Relaxed structures from a DFT study of the (41-52) twin boundary in WC-type MoP

They can include metastable forms and reference structures, such as a clean host or a free molecule. Learned potentials proposed many of the starting structures, and made any amorphous part.

One form of the boundary (42 Mo and 42 P atoms), relaxed in r2SCAN:
84
Lattice="7.1379 0 0 1.3694 7.079 0 0 0 24.6394" pbc="T T T"
Mo 3.269 0.618 0.27
P 6.783 6.501 0.271
P 4.681 2.556 0.857
Mo 2.526 3.739 0.854
P 3.963 5.63 1.414
Mo 1.803 6.781 1.386
P 1.827 1.663 1.927
Mo 6.819 2.863 2.009
P 1.076 4.753 2.611
Mo 6.097 5.912 2.554
P 6.146 0.773 3.031
Mo 3.979 1.918 3.096
Mo 3.242 5.064 3.659
P 5.342 3.876 3.935
Mo 1.168 0.911 4.149
P 4.72 6.91 4.345
P 2.43 2.947 4.72
Mo 7.498 4.366 4.893
Mo 5.559 0.166 5.24
P 2.109 6.066 5.782
P 7.271 2.155 5.857
Mo 4.639 5.143 6.282
P 3.142 3.206 6.772
Mo 5.23 2.052 7.085
P 3.862 0.12 7.403
Mo 7.429 6.007 7.516
Mo 0.965 2.947 8.045
P 5.993 4.17 8.035
P 6.806 0.974 8.633
Mo 3.158 6.89 8.618
Mo 3.872 3.835 9.165
P 1.747 4.989 9.176
Mo 4.625 0.707 9.721
P 2.449 1.886 9.7
Mo 6.718 4.715 10.312
P 4.554 5.887 10.311
Mo 7.449 1.616 10.88
P 5.298 2.794 10.872
P 7.394 6.775 11.442
Mo 2.412 5.591 11.464
Mo 3.148 2.479 12.005
P 1.004 3.675 12.039
P 1.724 0.578 12.59
Mo 5.239 6.461 12.589
Mo 5.981 3.34 13.174
P 3.827 4.523 13.177
Mo 6.704 0.298 13.706
P 4.544 1.449 13.734
P 6.681 5.416 14.247
Mo 1.688 4.216 14.328
Mo 2.41 1.167 14.874
P 7.432 2.326 14.931
Mo 4.528 5.161 15.416
P 2.361 6.306 15.351
Mo 5.265 2.015 15.978
P 3.165 3.203 16.254
Mo 7.34 6.168 16.469
P 3.787 0.169 16.664
P 6.078 4.132 17.04
Mo 1.01 2.713 17.213
Mo 2.948 6.913 17.559
P 6.398 1.013 18.102
P 1.237 4.924 18.177
Mo 3.869 1.936 18.601
P 5.366 3.873 19.092
Mo 3.277 5.027 19.404
P 4.645 6.959 19.723
Mo 1.078 1.072 19.836
P 2.514 2.909 20.355
Mo 7.542 4.132 20.365
Mo 5.349 0.189 20.938
P 1.701 6.105 20.953
P 6.76 2.09 21.496
Mo 4.636 3.244 21.484
P 6.058 5.193 22.02
Mo 3.882 6.372 22.041
P 3.953 1.192 22.631
Mo 1.789 2.364 22.632
P 3.209 4.285 23.191
Mo 1.058 5.463 23.2
P 1.114 0.304 23.762
Mo 6.095 1.488 23.784
Mo 5.36 4.6 24.325
P 7.503 3.404 24.359

One form of the boundary (42 Mo and 42 P atoms), relaxed in r2SCAN:
84
Lattice="7.1379 0 0 1.3694 7.079 0 0 0 24.4326" pbc="T T T"
P 6.209 1.427 0.55
Mo 4.056 2.617 0.525
P 5.486 4.541 1.13
Mo 3.329 5.727 1.131
P 3.392 0.557 1.685
Mo 1.221 1.727 1.677
P 2.633 3.663 2.193
Mo 7.62 4.847 2.273
Mo 5.524 0.829 2.838
P 1.893 6.751 2.815
P 6.907 2.776 3.4
Mo 4.766 3.934 3.388
Mo 4.064 7.034 3.955
P 6.181 5.86 4.177
Mo 1.958 3.032 4.394
P 4.093 1.821 4.584
P 3.311 4.98 5.035
Mo 1.208 6.206 5.076
P 1.13 1.019 5.599
Mo 6.219 2.157 5.617
P 1.273 4.176 6.418
Mo 3.807 3.201 6.617
Mo 4.591 0.025 6.965
P 2.57 1.212 7.17
P 4.473 5.309 7.59
Mo 6.529 4.035 7.8
Mo 0.257 0.912 8.133
P 5.264 2.046 8.19
P 7.352 6.125 8.732
Mo 2.329 4.916 8.755
P 0.922 2.969 9.349
Mo 3.092 1.821 9.385
Mo 5.194 5.817 9.903
P 3.026 6.961 9.897
Mo 5.914 2.694 10.488
P 3.77 3.909 10.456
Mo 8.023 6.698 11.034
P 4.506 0.784 11.072
Mo 1.624 3.58 11.612
P 6.62 4.775 11.608
Mo 2.345 0.488 12.192
P 7.332 1.671 12.205
Mo 4.451 4.462 12.741
P 2.299 5.652 12.766
Mo 5.178 1.352 13.347
P 3.021 2.538 13.346
Mo 7.286 5.352 13.893
P 5.116 6.522 13.902
P 5.874 3.416 14.409
Mo 0.887 2.232 14.49
P 6.614 0.328 15.032
Mo 2.983 6.25 15.055
Mo 3.741 3.145 15.604
P 1.6 4.303 15.616
Mo 4.444 0.045 16.171
P 2.326 1.219 16.393
Mo 6.55 4.047 16.61
P 4.414 5.258 16.8
Mo 7.3 0.873 17.292
P 5.196 2.099 17.251
Mo 2.288 4.922 17.834
P 7.377 6.06 17.815
P 7.235 2.903 18.635
Mo 4.7 3.878 18.833
Mo 3.916 7.054 19.182
P 5.937 5.867 19.387
P 4.034 1.77 19.806
Mo 1.978 3.044 20.016
Mo 8.25 6.167 20.35
P 3.243 5.033 20.406
P 1.155 0.954 20.948
Mo 6.179 2.163 20.972
P 7.585 4.11 21.566
Mo 5.415 5.258 21.601
P 5.481 0.118 22.114
Mo 3.314 1.262 22.119
P 4.737 3.17 22.673
Mo 2.594 4.385 22.704
Mo 0.484 0.381 23.251
P 4.001 6.295 23.288
P 1.888 2.304 23.824
Mo 6.884 3.499 23.828
P 1.176 5.408 24.422
Mo 6.162 6.591 24.408

One form of the boundary (86 Mo and 86 P atoms), relaxed in r2SCAN:
172
Lattice="7.1379 0 0 2.7388 14.1581 0 0 0 25.2009" pbc="T T T"
Mo 4.465 1.04 0.419
P 7.978 6.936 0.449
Mo 5.824 8.111 0.403
P 9.366 14.009 0.435
P 5.901 2.945 1.014
Mo 3.751 4.132 1.03
P 7.254 10.023 0.974
Mo 5.111 11.22 0.985
Mo 1.639 0.183 1.583
P 5.17 6.06 1.593
Mo 3.003 7.231 1.569
P 6.535 13.16 1.581
P 4.426 9.149 2.109
Mo 2.264 10.314 2.101
P 3.065 2.075 2.157
Mo 0.903 3.242 2.164
P 3.667 12.275 2.61
P 2.309 5.166 2.666
Mo 7.295 6.329 2.746
Mo 8.669 13.472 2.732
P 8.682 8.259 3.244
Mo 6.553 9.425 3.247
Mo 5.219 2.334 3.282
P 7.355 1.207 3.367
Mo 4.447 5.426 3.84
P 7.934 11.39 3.777
Mo 5.793 12.562 3.832
P 6.608 4.243 3.983
Mo 2.42 1.521 4.434
Mo 3.723 8.559 4.377
P 5.835 7.37 4.601
P 4.542 0.355 4.707
Mo 2.979 11.632 4.778
Mo 1.661 4.471 4.874
P 5.118 10.43 4.974
P 3.923 3.308 5.104
P 2.951 6.474 5.412
P 4.28 13.635 5.409
Mo 7.985 7.737 5.511
Mo 6.696 0.866 5.672
P 2.114 9.636 5.966
Mo 7.235 10.805 5.985
P 1.645 2.558 6.665
P 9.334 12.846 6.711
P 8.141 5.733 6.855
Mo 3.348 4.719 7.015
Mo 4.794 11.855 6.963
Mo 4.01 1.691 7.119
Mo 5.541 8.702 7.272
P 3.541 9.897 7.521
P 4.059 6.879 7.84
P 5.417 14 7.887
Mo 6.113 5.604 8.066
Mo 7.465 12.7 8.11
Mo 6.96 2.469 8.38
P 4.851 3.572 8.44
Mo 8.352 9.571 8.459
P 6.225 10.696 8.527
P 5.526 0.66 8.953
P 6.934 7.683 9.02
Mo 3.251 13.577 9.023
Mo 1.927 6.488 9.062
Mo 2.692 3.403 9.574
P 7.666 4.504 9.555
P 9.007 11.639 9.647
Mo 4.041 10.486 9.716
P 1.221 1.504 10.117
Mo 3.384 0.343 10.184
Mo 4.797 7.378 10.172
P 2.632 8.532 10.208
Mo 5.53 4.271 10.715
P 3.375 5.438 10.717
P 4.724 12.586 10.738
Mo 6.864 11.35 10.792
Mo 6.233 1.2 11.286
P 4.071 2.393 11.308
Mo 7.616 8.261 11.326
P 5.464 9.425 11.37
Mo 1.222 5.168 11.843
P 6.215 6.337 11.874
Mo 2.575 12.248 11.883
P 7.57 13.447 11.882
P 6.926 3.255 12.434
Mo 1.924 2.058 12.466
Mo 3.3 9.146 12.49
P 8.286 10.33 12.487
P 0.51 0.15 13.035
Mo 4.052 6.047 13.004
P 1.898 7.222 13.05
Mo 5.411 13.118 13.019
Mo 4.766 2.938 13.586
P 2.622 4.135 13.575
Mo 6.125 10.026 13.631
P 3.976 11.213 13.615
P 3.341 0.998 14.182
Mo 6.874 6.927 14.169
P 4.706 8.098 14.194
Mo 8.238 13.975 14.183
Mo 7.613 3.845 14.702
P 5.451 5.009 14.71
Mo 8.973 10.916 14.764
P 6.812 12.083 14.758
P 6.21 1.883 15.21
Mo 1.208 0.686 15.332
Mo 2.582 7.829 15.346
P 7.568 8.992 15.267
Mo 3.324 4.733 15.848
P 1.194 5.899 15.845
Mo 4.658 11.824 15.883
P 2.522 12.951 15.968
Mo 4.084 1.596 16.432
P 1.943 2.768 16.377
Mo 5.43 8.732 16.441
P 3.269 9.915 16.583
Mo 6.154 5.599 16.977
Mo 7.457 12.637 17.034
P 4.042 6.788 17.201
P 5.335 13.803 17.307
Mo 6.897 2.527 17.378
Mo 8.215 9.687 17.474
P 4.759 3.728 17.574
P 5.954 10.85 17.705
P 5.596 0.523 18.01
P 6.926 7.685 18.013
Mo 1.892 6.422 18.112
Mo 3.181 13.292 18.273
Mo 2.641 3.353 18.585
P 7.763 4.522 18.567
P 0.543 1.312 19.312
P 8.232 11.6 19.265
P 1.736 8.425 19.455
Mo 5.083 2.303 19.563
Mo 6.528 9.439 19.616
Mo 5.866 12.467 19.719
Mo 4.336 5.456 19.872
P 6.335 4.261 20.121
P 5.818 7.279 20.44
P 4.46 0.158 20.487
Mo 2.412 1.458 20.711
Mo 3.763 8.554 20.666
P 5.026 10.586 21.041
Mo 2.917 11.689 20.981
P 3.651 3.462 21.128
Mo 1.525 4.587 21.06
Mo 6.626 0.581 21.623
P 2.942 6.475 21.621
P 4.351 13.498 21.554
Mo 7.949 7.67 21.663
P 0.869 2.519 22.247
P 2.21 9.654 22.155
Mo 7.184 10.755 22.174
Mo 5.836 3.672 22.317
P 8.655 12.654 22.718
P 7.245 5.626 22.809
Mo 5.08 6.78 22.772
Mo 6.492 13.815 22.784
P 5.153 1.572 23.339
P 6.502 8.72 23.317
Mo 4.347 9.887 23.316
Mo 3.013 2.808 23.393
Mo 2.261 5.897 23.927
P 5.805 11.765 23.908
Mo 3.644 12.958 23.887
P 4.413 4.733 23.97
Mo 8.655 8.99 24.443
P 2.306 0.711 24.483
Mo 7.302 1.91 24.484
P 3.662 7.821 24.474
P 2.95 10.903 25.035
P 1.591 3.828 25.088
Mo 6.577 5.012 25.09
Mo 7.953 12.1 25.066

One form of the boundary (42 Mo and 42 P atoms), relaxed in r2SCAN:
84
Lattice="7.1379 0 0 1.3694 7.079 0 0 0 24.7602" pbc="T T T"
P 1.657 3.822 0.026
Mo 6.658 5.021 0.049
Mo 4.536 1.042 0.584
P 8.065 6.934 0.621
P 5.974 2.952 1.154
Mo 3.826 4.136 1.164
Mo 1.715 0.17 1.753
P 5.247 6.068 1.76
P 3.135 2.079 2.291
Mo 0.97 3.23 2.291
P 2.371 5.172 2.778
Mo 7.371 6.348 2.923
Mo 5.279 2.328 3.415
P 0.259 1.199 3.499
Mo 4.507 5.446 4.006
P 6.66 4.248 4.094
Mo 2.455 1.527 4.544
P 4.579 0.346 4.867
Mo 1.712 4.464 4.946
P 3.96 3.313 5.199
P 2.928 6.529 5.489
Mo 6.746 0.906 5.805
P 1.627 2.577 6.755
P 8.027 5.796 6.799
Mo 3.301 4.737 7.07
Mo 3.968 1.675 7.174
P 3.963 6.913 7.85
Mo 6.006 5.614 8.048
Mo 6.889 2.464 8.388
P 4.796 3.572 8.457
P 5.449 0.631 8.937
Mo 1.82 6.49 9.024
Mo 2.609 3.407 9.545
P 7.579 4.514 9.528
Mo 3.326 0.323 10.141
P 1.163 1.498 10.109
Mo 5.447 4.276 10.7
P 3.286 5.45 10.686
Mo 6.162 1.194 11.256
P 3.996 2.384 11.271
Mo 1.136 5.172 11.809
P 6.134 6.359 11.835
Mo 1.849 2.058 12.429
P 6.85 3.257 12.407
P 0.443 0.145 13.001
Mo 3.971 6.037 12.964
Mo 4.681 2.943 13.544
P 2.533 4.127 13.534
P 3.26 1.011 14.141
Mo 6.792 6.909 14.133
Mo 7.537 3.849 14.671
P 5.373 5 14.671
P 6.136 1.907 15.158
Mo 1.136 0.731 15.303
Mo 3.228 4.751 15.795
P 8.248 5.88 15.879
Mo 4 1.633 16.386
P 1.847 2.831 16.474
Mo 6.052 5.552 16.924
P 3.928 6.733 17.247
Mo 6.795 2.615 17.326
P 4.547 3.766 17.579
P 5.579 0.551 17.869
Mo 1.761 6.173 18.185
P 6.88 4.502 19.135
P 0.48 1.283 19.179
Mo 5.206 2.342 19.45
Mo 4.539 5.404 19.554
P 4.544 0.166 20.231
Mo 2.502 1.465 20.428
P 3.711 3.507 20.837
Mo 1.618 4.615 20.768
P 3.058 6.448 21.317
Mo 6.687 0.589 21.404
P 0.928 2.565 21.908
Mo 5.898 3.672 21.925
P 7.344 5.581 22.489
Mo 5.182 6.756 22.522
P 5.221 1.629 23.066
Mo 3.061 2.803 23.08
Mo 2.346 5.885 23.636
P 4.511 4.695 23.651
P 2.373 0.72 24.215
Mo 7.372 1.907 24.189

The cleaved cell (42 Mo and 42 P atoms, net moment 2.4 μB), relaxed in r2SCAN:
84
Lattice="7.1379 0 0 1.3694 7.079 0 0 0 37.6394" pbc="T T F"
P 2.925 2.716 6.87
Mo 5.151 2.075 7.125
P 3.794 0.073 7.374
Mo 7.343 6.103 7.649
P 5.982 4.203 7.862
Mo 1.012 2.976 8.138
P 6.798 1.058 8.512
Mo 3.117 6.975 8.7
Mo 3.894 3.8 9.129
P 1.792 5.016 9.123
Mo 4.635 0.735 9.668
P 2.466 1.914 9.756
Mo 6.735 4.736 10.239
P 4.567 5.881 10.27
P 5.312 2.814 10.839
Mo 7.449 1.645 10.854
Mo 2.424 5.616 11.431
P 7.406 6.797 11.402
Mo 3.151 2.528 11.999
P 0.997 3.716 12.01
P 1.737 0.609 12.565
Mo 5.252 6.483 12.564
Mo 5.982 3.372 13.155
P 3.836 4.565 13.158
Mo 6.714 0.322 13.678
P 4.553 1.472 13.704
P 6.689 5.446 14.223
Mo 1.695 4.245 14.309
Mo 2.422 1.194 14.847
P 7.439 2.351 14.897
P 2.367 6.336 15.326
Mo 4.538 5.196 15.395
Mo 5.276 2.044 15.951
P 3.176 3.231 16.223
Mo 7.351 6.197 16.446
P 3.798 0.201 16.641
P 6.091 4.162 17.017
Mo 1.021 2.741 17.179
Mo 2.959 6.945 17.535
P 6.411 1.047 18.074
P 1.255 4.95 18.151
Mo 3.885 1.965 18.577
P 5.379 3.908 19.071
Mo 3.291 5.062 19.386
P 4.661 6.992 19.702
Mo 1.092 1.103 19.81
P 2.526 2.942 20.331
Mo 7.556 4.17 20.345
Mo 5.363 0.224 20.92
P 1.715 6.14 20.933
P 6.775 2.126 21.466
Mo 4.65 3.281 21.464
P 6.067 5.229 22.004
Mo 3.893 6.411 22.022
P 3.961 1.228 22.61
Mo 1.804 2.402 22.61
P 3.22 4.325 23.171
Mo 1.069 5.511 23.183
P 1.126 0.346 23.747
Mo 6.109 1.518 23.747
P 7.52 3.443 24.314
Mo 5.37 4.633 24.312
Mo 3.275 0.649 24.89
P 6.784 6.541 24.894
P 4.695 2.57 25.464
Mo 2.537 3.759 25.465
Mo 1.81 6.854 26.025
P 3.957 5.673 26.053
P 1.865 1.689 26.622
Mo 6.848 2.885 26.594
P 1.123 4.798 27.168
Mo 6.1 5.991 27.185
P 6.174 0.837 27.688
Mo 4.001 1.972 27.736
P 5.419 3.939 28.299
Mo 3.25 5.066 28.316
Mo 1.156 1.07 28.881
P 4.678 6.953 29.042
Mo 7.573 4.105 29.363
P 2.613 2.963 29.553
Mo 5.475 0.426 29.843
P 1.651 6.052 30.065
Mo 4.862 2.979 30.33
P 7.06 2.152 30.769

The cleaved cell (42 Mo and 42 P atoms, net moment 2.7 μB), relaxed in r2SCAN:
84
Lattice="7.1379 0 0 1.3694 7.079 0 0 0 37.6394" pbc="T T F"
P 3.007 3.149 7.047
Mo 4.345 5.146 6.963
Mo 5.187 2.095 7.354
P 3.775 0.231 7.529
Mo 7.316 6.091 7.88
P 6.062 4.127 8.153
Mo 1.01 2.958 8.385
P 6.838 1.011 8.737
Mo 3.168 6.905 8.887
Mo 3.898 3.79 9.375
P 1.74 5.006 9.375
Mo 4.65 0.728 9.897
P 2.478 1.888 9.972
Mo 6.728 4.721 10.508
P 4.583 5.885 10.542
Mo 0.325 1.62 11.092
P 5.32 2.784 11.096
P 7.403 6.791 11.65
Mo 2.42 5.6 11.683
Mo 3.156 2.49 12.253
P 1.012 3.684 12.257
P 1.732 0.583 12.814
Mo 5.252 6.467 12.824
Mo 5.995 3.341 13.404
P 3.842 4.532 13.4
Mo 6.718 0.296 13.931
P 4.561 1.449 13.962
P 6.697 5.416 14.47
Mo 1.705 4.217 14.552
Mo 2.429 1.167 15.095
P 7.449 2.324 15.15
Mo 4.546 5.17 15.638
P 2.376 6.307 15.573
Mo 5.285 2.017 16.203
P 3.184 3.205 16.473
Mo 7.36 6.169 16.692
P 3.809 0.172 16.887
P 6.099 4.135 17.262
Mo 1.028 2.713 17.432
Mo 2.97 6.913 17.782
P 6.419 1.013 18.323
P 1.262 4.921 18.398
Mo 3.893 1.93 18.824
P 5.386 3.874 19.315
Mo 3.298 5.024 19.632
P 4.668 6.953 19.946
Mo 1.1 1.064 20.058
P 2.532 2.903 20.576
Mo 7.563 4.131 20.589
Mo 5.37 0.185 21.163
P 1.722 6.102 21.179
P 6.783 2.086 21.715
Mo 4.656 3.24 21.704
P 6.077 5.19 22.247
Mo 3.902 6.371 22.265
P 3.973 1.187 22.858
Mo 1.812 2.359 22.855
P 3.23 4.285 23.407
Mo 1.078 5.469 23.428
P 1.137 0.303 23.998
Mo 6.12 1.475 23.998
P 7.524 3.399 24.561
Mo 5.38 4.593 24.552
Mo 3.287 0.616 25.147
P 6.797 6.499 25.145
P 4.706 2.536 25.707
Mo 2.548 3.71 25.694
P 3.971 5.624 26.289
Mo 1.824 6.809 26.277
Mo 6.851 2.834 26.844
P 1.869 1.657 26.861
P 1.141 4.744 27.377
Mo 6.113 5.908 27.414
P 6.149 0.766 27.95
Mo 4.006 1.915 27.964
Mo 3.259 5.013 28.546
P 5.426 3.839 28.626
Mo 1.167 1.073 29.11
P 4.712 6.929 29.235
Mo 7.593 4.117 29.561
P 2.629 2.919 29.786
Mo 5.554 0.255 30.117
P 1.726 6.035 30.264
P 6.64 2.222 30.676
